Relaxed crystal structures

BeSiSb2 (I-42d), no spin, relaxed in r2SCAN+rVV10:
{"group": "I-42d", "cell": {"a": 5.795, "c": 11.587}, "sites": [["Be", "4a", 0, 0, 0], ["Si", "4b", 0, 0, 0.5], ["Sb", "8d", 0.2283, 0.25, 0.125]]}

ZnSiSb2 (I-42d), no spin, relaxed in r2SCAN+rVV10:
{"group": "I-42d", "cell": {"a": 6.038, "c": 11.899}, "sites": [["Zn", "4a", 0, 0, 0], ["Si", "4b", 0, 0, 0.5], ["Sb", "8d", 0.2541, 0.25, 0.125]]}
